Relaxed structures from a DFT study of a free-standing (-111) film of 2 cation layers cut from monoclinic (P21/c) ZrO2; with 4 H2O taken up on each face per 44 Å² cell

They can include metastable forms, forms that only their symmetry keeps from distorting, and reference structures, such as a clean host or a free molecule. Many lattices were held, and may come from another functional. Learned potentials proposed many of the starting structures, and made any amorphous part.

A film (16 H, 24 O and 8 Zr atoms), relaxed in r2SCAN+rVV10:
48
Lattice="6.7597 0 0 3.2553 6.5656 0 0 0 25.4" pbc="T T F"
H 7.545 2.333 6.985
O 7.318 2.245 7.915
H 5.85 1.377 8.295
H 1.242 1.597 8.303
H 5.029 4.291 8.528
O 4.297 4.927 8.576
H 4.762 5.831 8.641
H 3.113 0.781 8.744
O 5.081 0.946 8.748
H 5.318 0.005 8.848
O 2.205 0.616 9.041
H 8.214 3.77 9.094
O 8.423 4.442 9.761
O 5.607 3.514 10.361
O 0.127 0.095 10.619
Zr 3.649 4.477 10.764
O 3.377 2.434 10.864
Zr 5.391 1.53 11.067
Zr 2.054 0.853 11.19
O 7.27 6.519 11.199
Zr 7.071 4.488 11.476
O 7.392 2.309 11.802
O 5.145 5.394 12.019
O 2.315 4.629 12.332
O 5.182 1.882 13.067
O 2.353 1.117 13.38
O 6.865 4.203 13.597
Zr 7.186 2.024 13.923
Zr 5.444 5.658 14.21
O 3.482 6.558 14.2
Zr 8.866 4.982 14.332
O 4.12 4.078 14.536
Zr 3.849 2.034 14.635
O 7.37 6.417 14.781
O 1.89 2.998 15.037
O 5.833 2.069 15.638
H 6.042 2.742 16.305
O 5.291 5.897 16.359
H 8.938 6.505 16.552
O 9.175 5.565 16.651
H 4.382 5.731 16.655
H 2.734 0.682 16.758
O 3.199 1.586 16.823
H 2.467 2.221 16.87
H 6.254 4.916 17.097
H 8.406 5.134 17.104
O 6.938 4.269 17.485
H 6.712 4.182 18.415

A film (16 H, 24 O and 8 Zr atoms), relaxed in r2SCAN+rVV10:
48
Lattice="6.7597 0 0 3.2553 6.5656 0 0 0 24.3" pbc="T T F"
O 7.027 2.443 6.991
H 4.827 4.448 7.111
H 5.697 1.232 7.156
H 0.972 1.832 7.322
O 4.188 5.062 7.492
H 3.014 0.831 7.611
H 4.683 5.968 7.566
O 4.976 0.823 7.691
H 6.632 2.871 7.778
H 8.448 6.442 7.797
H 8.305 3.911 7.893
O 2.124 0.68 7.967
O 8.437 4.483 8.662
O 5.642 3.493 9.202
O 0.117 0.09 9.573
Zr 3.667 4.475 9.647
O 3.389 2.439 9.772
Zr 5.383 1.505 9.977
Zr 2.052 0.855 10.092
O 7.26 6.515 10.134
Zr 7.078 4.477 10.379
O 7.395 2.313 10.705
O 5.151 5.363 10.907
O 2.317 4.617 11.222
O 5.185 1.882 11.97
O 2.353 1.108 12.286
O 6.869 4.199 12.499
Zr 7.189 2.018 12.824
Zr 5.448 5.652 13.109
O 3.485 6.55 13.092
Zr 8.872 4.975 13.223
O 4.123 4.072 13.435
Zr 3.85 2.027 13.539
O 7.375 6.412 13.68
O 1.894 2.992 13.937
O 5.837 2.062 14.54
H 6.048 2.733 15.207
O 5.294 5.89 15.255
H 8.941 6.497 15.444
O 9.181 5.558 15.545
H 4.385 5.723 15.55
H 2.736 0.675 15.659
O 3.2 1.579 15.725
H 2.468 2.214 15.773
H 6.259 4.907 15.992
H 8.413 5.125 15.996
O 6.941 4.259 16.379
H 6.716 4.173 17.309

A film (16 H, 24 O and 8 Zr atoms), relaxed in r2SCAN+rVV10:
48
Lattice="6.7597 0 0 3.2553 6.5656 0 0 0 24.3" pbc="T T F"
H 7.555 2.307 6.995
O 7.326 2.202 7.923
H 5.858 1.329 8.288
H 1.251 1.553 8.302
H 5.008 4.246 8.531
O 4.28 4.886 8.573
H 4.754 5.785 8.635
H 3.12 0.726 8.735
O 5.086 0.904 8.742
H 8.574 6.529 8.851
O 2.213 0.564 9.035
H 8.216 3.748 9.11
O 8.42 4.429 9.77
O 5.608 3.499 10.362
O 0.13 0.07 10.621
O 3.376 2.407 10.84
Zr 3.646 4.455 10.773
Zr 5.391 1.513 11.053
Zr 2.059 0.824 11.18
O 7.276 6.498 11.205
Zr 7.071 4.469 11.487
O 7.399 2.29 11.79
O 5.144 5.368 12.03
O 2.32 4.596 12.347
O 5.178 1.898 13.043
O 2.357 1.078 13.36
O 6.865 4.187 13.615
Zr 7.197 2.003 13.897
Zr 5.442 5.646 14.229
O 3.468 6.545 14.204
Zr 8.857 4.971 14.354
Zr 3.843 2.018 14.611
O 4.137 4.07 14.588
O 7.387 6.407 14.802
O 1.91 2.946 14.995
O 5.849 2.112 15.634
H 5.885 1.32 16.185
O 5.242 6.1 16.332
H 4.331 6.15 16.642
H 2.829 0.716 16.745
O 9.175 5.17 16.683
O 3.339 1.609 16.827
H 6.581 3.433 16.751
H 3.087 4.517 16.918
H 2.626 2.232 17.021
H 8.285 4.794 17.019
H 6.223 4.896 17.105
O 6.876 4.185 17.305

A film (16 H, 24 O and 8 Zr atoms), relaxed in r2SCAN+rVV10:
48
Lattice="6.7597 0 0 3.2553 6.5656 0 0 0 25.2" pbc="T T F"
H 1.231 2.291 6.977
O 7.722 2.081 7.874
H 3.195 5.258 8.148
H 1.568 1.325 8.192
H 6.079 1.629 8.167
H 4.724 2.33 8.391
O 4.027 4.81 8.357
H 4.723 5.554 8.441
O 5.157 1.468 8.494
H 3.281 0.183 8.687
O 2.344 0.194 8.923
H 8.237 3.606 9.042
O 8.414 4.367 9.62
O 5.586 3.545 10.247
O 0.138 0.088 10.397
O 3.376 2.38 10.591
Zr 3.656 4.448 10.615
Zr 5.416 1.507 10.88
Zr 2.073 0.819 11.02
O 7.319 6.507 11.08
Zr 7.078 4.48 11.316
O 7.405 2.285 11.616
O 5.144 5.406 11.875
O 2.347 4.579 12.183
O 5.189 1.904 12.881
O 2.369 1.119 13.196
O 6.879 4.197 13.434
Zr 7.2 2.021 13.743
Zr 5.456 5.658 14.044
O 3.49 6.556 14.017
Zr 8.882 4.976 14.174
O 4.137 4.081 14.397
Zr 3.867 2.033 14.458
O 7.383 6.418 14.607
O 1.907 2.987 14.865
O 5.852 2.059 15.46
H 6.056 2.741 16.118
O 5.3 5.929 16.191
H 8.95 6.521 16.378
O 9.184 5.58 16.486
H 4.394 5.764 16.492
H 2.758 0.703 16.593
O 3.235 1.6 16.659
H 2.509 2.243 16.706
H 6.259 4.935 16.919
H 8.412 5.153 16.937
O 6.943 4.282 17.297
H 6.713 4.174 18.223

A film (16 H, 24 O and 8 Zr atoms), relaxed in r2SCAN+rVV10:
48
Lattice="6.7597 0 0 3.2553 6.5656 0 0 0 25.1" pbc="T T F"
H 1.249 2.293 7.016
O 7.729 2.068 7.907
H 1.571 1.307 8.218
H 6.083 1.633 8.184
H 3.184 5.249 8.167
H 4.721 2.33 8.404
O 4.011 4.795 8.377
O 5.16 1.472 8.509
H 4.714 5.534 8.462
H 3.278 0.147 8.711
O 2.341 0.164 8.947
H 8.231 3.602 9.079
O 8.402 4.371 9.649
O 5.576 3.551 10.269
O 0.13 0.083 10.42
O 3.364 2.372 10.584
Zr 3.643 4.444 10.641
Zr 5.406 1.508 10.888
Zr 2.066 0.816 11.037
O 7.317 6.504 11.111
Zr 7.069 4.479 11.347
O 7.394 2.287 11.63
O 5.133 5.401 11.91
O 2.345 4.553 12.219
O 5.16 1.951 12.88
O 2.372 1.103 13.189
O 6.871 4.217 13.47
Zr 7.196 2.025 13.753
O 0.188 0 13.989
Zr 5.44 5.689 14.063
Zr 8.859 4.995 14.211
Zr 3.863 2.061 14.458
O 4.141 4.132 14.515
O 7.376 6.422 14.679
O 1.93 2.953 14.83
O 5.863 2.133 15.45
H 6.033 2.902 16.02
O 5.165 6.34 16.153
H 4.228 6.358 16.389
H 2.793 0.971 16.638
O 9.103 5.032 16.59
O 3.495 1.71 16.722
H 2.782 4.174 16.696
H 4.323 1.257 16.932
H 8.181 4.871 16.915
H 5.933 5.197 16.881
O 6.534 4.435 17.193
H 6.255 4.211 18.084
